Relaxed structures: Pnma TiSi(001) on Pm-3n V3Ge(110)

4 cells of TiSi(001) on 3 of V3Ge(110), with [100] along [1-10]; the film is strained by +2.9% and −2.2% in the plane and +0.1% along its normal. The learned potential PET-MAD placed the film on the substrate, for up to three pairs of terminations. DFT then relaxed up to 6 Å on each side of the interface, with the rest of the substrate held and the rest of the film rigid, and the same atoms of each slab alone.

The interface (24 Ge, 40 Si, 40 Ti and 72 V atoms), relaxed in r2SCAN+rVV10:
176
Lattice="0 6.6889 0 -14.1894 0 0 0 0 38.4" pbc="T T F"
Ge -11.825 3.379 6.876
Ge -7.095 3.379 6.876
Ge -2.365 3.379 6.876
Ge -9.458 6.644 6.874
Ge -4.729 6.644 6.874
Ge 0.001 6.644 6.874
V -9.46 4.091 7.551
V -4.73 4.091 7.551
V -0.001 4.091 7.551
V -11.824 5.938 7.555
V -7.094 5.938 7.555
V -2.364 5.938 7.555
V -13.007 1.668 8.427
V -10.639 1.668 8.426
V -8.277 1.668 8.427
V -5.909 1.668 8.426
V -3.548 1.668 8.427
V -1.179 1.668 8.426
V -11.824 4.26 9.255
V -7.094 4.26 9.255
V -2.364 4.26 9.255
V -9.459 5.767 9.253
V -4.729 5.767 9.253
V 0.001 5.767 9.253
Ge -11.825 0.009 10.085
Ge -7.095 0.009 10.085
Ge -2.365 0.009 10.085
Ge -9.46 3.33 10.083
Ge -4.73 3.33 10.083
Ge 0 3.33 10.083
V -9.459 0.84 10.894
V -4.729 0.84 10.894
V 0.001 0.84 10.894
V -11.824 2.503 10.893
V -7.094 2.503 10.893
V -2.364 2.503 10.893
V -13.007 5.015 11.738
V -10.638 5.015 11.738
V -8.277 5.015 11.738
V -5.909 5.015 11.738
V -3.548 5.015 11.738
V -1.179 5.015 11.738
V -11.825 0.836 12.568
V -7.095 0.836 12.568
V -2.365 0.836 12.568
V -9.46 2.508 12.568
V -4.73 2.508 12.568
V 0 2.508 12.568
Ge -9.46 0 13.404
Ge -4.73 0 13.404
Ge 0 0 13.404
Ge -11.825 3.345 13.404
Ge -7.095 3.345 13.404
Ge -2.365 3.345 13.404
V -14.16 4.189 14.185
V -4.745 4.175 14.213
V -2.356 5.848 14.202
V -9.47 4.198 14.251
V -11.813 5.835 14.261
V -7.108 5.854 14.251
V -12.962 1.654 15.037
V -3.549 1.658 15.018
V -1.173 1.665 15.007
V -10.636 1.694 15.095
V -8.289 1.676 15.085
V -5.942 1.651 15.054
V -11.779 4.174 15.93
V -2.383 4.194 15.869
V -14.159 5.86 15.877
V -4.737 5.88 15.896
V -7.109 4.148 15.96
V -9.476 5.856 15.97
Ge -2.388 0.03 16.649
Ge -14.144 3.341 16.575
Ge -4.763 3.318 16.622
Ge -7.038 0.042 16.738
Ge -9.447 3.347 16.718
Ge -11.854 0.093 16.805
V -0.054 0.907 17.457
V -2.441 2.433 17.532
V -9.388 0.885 17.602
V -4.703 0.708 17.76
V -7.061 2.489 17.826
V -1.074 5.097 18.105
V -3.39 4.875 18.233
V -8.285 5.085 18.241
V -11.607 2.564 18.259
V -5.941 4.935 18.338
V -10.596 5.139 18.289
V -12.996 4.903 18.384
V -0.486 2.734 18.933
V -4.508 2.604 18.994
V -2.214 0.745 19.286
V -6.71 0.639 19.366
V -12.94 0.637 19.463
V -9.675 0.742 19.553
Si -9.645 3.251 20.04
Si -6.325 3.212 20.34
Si -2.517 3.238 20.266
Si -12.992 3.196 20.47
Ti -4.417 5.166 20.549
Ti -0.651 5.138 20.624
Ti -11.388 5.142 20.694
Ti -7.946 5.152 20.699
Ti -4.336 1.834 21.639
Si -2.539 6.659 21.625
Si -6.142 0.006 21.692
Ti -11.324 1.81 21.705
Ti -7.975 1.831 21.711
Ti -0.728 1.856 21.682
Si -9.653 6.611 21.809
Si -13.152 6.668 21.778
Ti -6.117 4.18 22.945
Ti -2.548 4.176 22.925
Ti -13.169 4.176 22.993
Ti -9.646 4.15 22.97
Si -4.326 6.065 23.088
Si -0.787 6.058 23.136
Si -11.414 6.045 23.222
Si -7.859 6.052 23.195
Si -11.413 2.704 24.125
Si -7.869 2.714 24.121
Si -4.325 2.728 24.087
Si -0.78 2.721 24.109
Ti -6.09 0.866 24.247
Ti -2.559 0.862 24.225
Ti -13.196 0.868 24.27
Ti -9.637 0.872 24.28
Ti -11.419 5.134 25.545
Ti -7.868 5.142 25.53
Ti -4.324 5.162 25.488
Ti -0.78 5.155 25.503
Si -13.192 3.299 25.592
Si -9.645 3.299 25.592
Si -6.097 3.299 25.592
Si -2.55 3.299 25.592
Si -13.192 6.643 26.624
Si -9.645 6.643 26.624
Si -6.097 6.643 26.624
Si -2.55 6.643 26.624
Ti -11.419 1.818 26.723
Ti -7.871 1.818 26.723
Ti -4.324 1.818 26.723
Ti -0.776 1.818 26.723
Ti -13.193 4.201 27.997
Ti -9.646 4.201 27.997
Ti -6.098 4.201 27.997
Ti -2.551 4.201 27.997
Si -11.42 6.053 28.06
Si -7.873 6.053 28.06
Si -4.325 6.053 28.06
Si -0.778 6.053 28.06
Si -11.42 2.727 29.122
Si -7.872 2.727 29.122
Si -4.325 2.727 29.122
Si -0.778 2.727 29.122
Ti -13.194 0.864 29.169
Ti -9.647 0.864 29.169
Ti -6.099 0.864 29.169
Ti -2.552 0.864 29.169
Ti -11.421 5.19 30.439
Ti -7.874 5.19 30.439
Ti -4.326 5.19 30.439
Ti -0.779 5.19 30.439
Si -13.195 3.306 30.686
Si -9.648 3.306 30.686
Si -6.1 3.306 30.686
Si -2.553 3.306 30.686
Ti -11.422 1.594 31.498
Ti -7.874 1.594 31.498
Ti -4.327 1.594 31.498
Ti -0.779 1.594 31.498
Si -13.194 6.556 31.604
Si -9.647 6.556 31.604
Si -6.099 6.556 31.604
Si -2.552 6.556 31.604

The strained slab of Pnma TiSi(001) alone (40 Si and 40 Ti atoms), relaxed in r2SCAN+rVV10:
80
Lattice="0 6.6889 0 -14.1894 0 0 0 0 24" pbc="T T F"
Si -13.194 3.208 6.47
Si -9.647 3.208 6.47
Si -6.099 3.208 6.47
Si -2.552 3.208 6.47
Ti -11.42 4.928 6.583
Ti -7.873 4.928 6.583
Ti -4.326 4.928 6.583
Ti -0.778 4.928 6.583
Si -13.194 6.616 7.396
Si -9.647 6.616 7.396
Si -6.099 6.616 7.396
Si -2.552 6.616 7.396
Ti -11.42 1.855 7.675
Ti -7.873 1.855 7.675
Ti -4.326 1.855 7.675
Ti -0.778 1.855 7.675
Ti -13.194 4.22 8.92
Ti -9.647 4.22 8.92
Ti -6.099 4.22 8.92
Ti -2.552 4.22 8.92
Si -11.42 6.077 8.976
Si -7.873 6.077 8.976
Si -4.325 6.077 8.976
Si -0.778 6.077 8.976
Si -11.42 2.724 10.044
Si -7.873 2.724 10.044
Si -4.325 2.724 10.044
Si -0.778 2.724 10.044
Ti -13.194 0.863 10.083
Ti -9.647 0.863 10.083
Ti -6.099 0.863 10.083
Ti -2.552 0.863 10.083
Ti -11.42 5.17 11.388
Ti -7.873 5.17 11.388
Ti -4.325 5.17 11.388
Ti -0.778 5.17 11.388
Si -13.194 3.316 11.484
Si -9.646 3.316 11.484
Si -6.099 3.316 11.484
Si -2.552 3.316 11.484
Si -13.194 6.66 12.516
Si -9.647 6.66 12.516
Si -6.099 6.66 12.516
Si -2.552 6.66 12.516
Ti -11.42 1.836 12.615
Ti -7.873 1.836 12.615
Ti -4.325 1.836 12.615
Ti -0.778 1.836 12.615
Ti -13.195 4.218 13.889
Ti -9.647 4.218 13.889
Ti -6.1 4.218 13.889
Ti -2.553 4.218 13.889
Si -11.422 6.071 13.952
Si -7.874 6.071 13.952
Si -4.327 6.071 13.952
Si -0.78 6.071 13.952
Si -11.421 2.745 15.014
Si -7.874 2.745 15.014
Si -4.327 2.745 15.014
Si -0.779 2.745 15.014
Ti -13.196 0.882 15.061
Ti -9.649 0.882 15.061
Ti -6.101 0.882 15.061
Ti -2.554 0.882 15.061
Ti -11.423 5.208 16.331
Ti -7.875 5.208 16.331
Ti -4.328 5.208 16.331
Ti -0.781 5.208 16.331
Si -13.197 3.323 16.578
Si -9.649 3.323 16.578
Si -6.102 3.323 16.578
Si -2.554 3.323 16.578
Ti -11.423 1.612 17.39
Ti -7.876 1.612 17.39
Ti -4.329 1.612 17.39
Ti -0.781 1.612 17.39
Si -13.196 6.574 17.496
Si -9.648 6.574 17.496
Si -6.101 6.574 17.496
Si -2.554 6.574 17.496

The interface (24 Ge, 40 Si, 40 Ti and 72 V atoms), relaxed in r2SCAN+rVV10:
176
Lattice="0 6.6889 0 -14.1894 0 0 0 0 38.4" pbc="T T F"
Ge -9.458 6.681 6.691
Ge -4.729 6.681 6.691
Ge 0.001 6.681 6.691
V -14.187 4.163 7.496
V -9.457 4.163 7.496
V -4.728 4.163 7.496
V -11.823 6.06 7.453
V -7.094 6.06 7.453
V -2.364 6.06 7.453
V -13.023 1.654 8.342
V -10.629 1.657 8.337
V -8.293 1.654 8.342
V -5.899 1.657 8.337
V -3.563 1.654 8.342
V -1.169 1.657 8.337
V -11.826 4.243 8.938
V -7.096 4.243 8.938
V -2.367 4.243 8.938
V -9.461 5.768 9.08
V -4.731 5.768 9.08
V -0.001 5.768 9.08
Ge -9.461 3.354 9.966
Ge -4.731 3.354 9.966
Ge -0.001 3.354 9.966
Ge -11.825 6.678 9.974
Ge -7.095 6.678 9.974
Ge -2.365 6.678 9.974
V -9.46 0.855 10.743
V -4.73 0.855 10.743
V 0 0.855 10.743
V -11.825 2.538 10.714
V -7.095 2.538 10.714
V -2.365 2.538 10.714
V -13.008 5.018 11.605
V -10.638 5.018 11.606
V -8.278 5.018 11.605
V -5.908 5.018 11.606
V -3.548 5.018 11.605
V -1.178 5.018 11.606
V -11.825 0.836 12.42
V -7.095 0.836 12.42
V -2.365 0.836 12.42
V -9.46 2.508 12.42
V -4.73 2.508 12.42
V 0 2.508 12.42
Ge -9.46 0 13.257
Ge -4.73 0 13.257
Ge 0 0 13.257
Ge -11.825 3.345 13.257
Ge -7.095 3.345 13.257
Ge -2.365 3.345 13.257
V -9.46 4.181 14.093
V -4.73 4.181 14.093
V 0 4.181 14.093
V -11.825 5.853 14.093
V -7.095 5.853 14.093
V -2.365 5.853 14.093
V -12.993 1.683 14.927
V -10.644 1.683 14.914
V -8.273 1.672 14.918
V -5.916 1.673 14.918
V -3.545 1.681 14.914
V -1.196 1.684 14.927
V -11.813 4.159 15.78
V -7.094 4.182 15.768
V -2.376 4.159 15.78
V -9.441 5.823 15.775
V -4.747 5.823 15.774
V 0 5.878 15.8
Ge -11.793 6.663 16.538
Ge -2.396 6.663 16.538
Ge -9.445 3.321 16.607
Ge -4.743 3.321 16.606
Ge -7.094 6.661 16.558
Ge 0 3.409 16.66
V -11.833 2.424 17.328
V -2.356 2.423 17.328
V -7.095 2.466 17.32
V 0.001 0.875 17.388
V -9.41 0.879 17.504
V -4.778 0.878 17.504
V -10.662 4.959 18.169
V -3.526 4.957 18.168
V -8.329 5.114 18.323
V -5.858 5.115 18.323
V -12.947 5.149 18.415
V -1.241 5.149 18.416
V -11.36 0.66 19.005
V -2.829 0.659 19.006
V -7.094 0.791 18.989
V 0.001 1.881 19.216
V -9.473 2.614 19.317
V -4.714 2.614 19.317
Ge -7.094 3.251 19.612
Ge -11.96 3.109 19.677
Ge -2.228 3.109 19.677
Si -9.135 0.211 20.138
Si -5.054 0.211 20.14
Si -12.891 6.676 20.692
Si -1.298 6.676 20.692
Ti 0.001 4.415 20.766
Ti -10.81 5.091 20.866
Ti -3.379 5.091 20.865
Ti -7.094 5.435 20.889
Ti -7.094 1.526 21.747
Ti -10.726 1.51 21.838
Ti -3.462 1.51 21.838
Si -8.923 3.465 21.752
Si -5.265 3.465 21.753
Ti 0.001 1.626 22.125
Si -12.403 3.399 22.1
Si -1.785 3.399 22.1
Ti -8.883 5.932 23.088
Ti -5.306 5.932 23.088
Si -7.094 4.03 23.226
Ti -12.435 5.873 23.218
Ti -1.753 5.873 23.218
Si -10.595 4.043 23.367
Si -3.594 4.043 23.367
Si 0.001 4.018 23.455
Si -10.636 0.673 24.307
Si -7.094 0.671 24.266
Si -3.552 0.673 24.307
Si 0.001 0.67 24.395
Ti -8.851 2.531 24.397
Ti -5.337 2.531 24.397
Ti -12.394 2.521 24.508
Ti -1.795 2.521 24.508
Ti -10.633 4.936 25.726
Ti -7.094 4.914 25.663
Ti -3.555 4.936 25.726
Si -12.415 0.092 25.8
Si -8.868 0.092 25.8
Si -5.32 0.092 25.8
Si -1.773 0.092 25.8
Ti 0.001 4.952 25.773
Si -12.415 3.437 26.831
Si -8.868 3.437 26.831
Si -5.32 3.437 26.831
Si -1.773 3.437 26.831
Ti -10.641 1.572 26.931
Ti -7.094 1.572 26.931
Ti -3.547 1.572 26.931
Ti 0.001 1.572 26.931
Ti -12.416 5.879 28.205
Ti -8.868 5.879 28.205
Ti -5.321 5.879 28.205
Ti -1.774 5.879 28.205
Si -10.643 4.027 28.268
Si -7.096 4.027 28.268
Si -3.548 4.027 28.268
Si -0.001 4.027 28.268
Si -10.643 0.664 29.33
Si -7.095 0.664 29.33
Si -3.548 0.664 29.33
Si -0.001 0.664 29.33
Ti -12.417 2.527 29.377
Ti -8.87 2.527 29.377
Ti -5.322 2.527 29.377
Ti -1.775 2.527 29.377
Ti -10.644 4.89 30.647
Ti -7.096 4.89 30.647
Ti -3.549 4.89 30.647
Ti -0.002 4.89 30.647
Si -12.418 0.085 30.893
Si -8.87 0.085 30.893
Si -5.323 0.085 30.893
Si -1.776 0.085 30.893
Ti -10.644 1.796 31.706
Ti -7.097 1.796 31.706
Ti -3.55 1.796 31.706
Ti -0.002 1.796 31.706
Si -12.417 3.523 31.812
Si -8.869 3.523 31.812
Si -5.322 3.523 31.812
Si -1.775 3.523 31.812
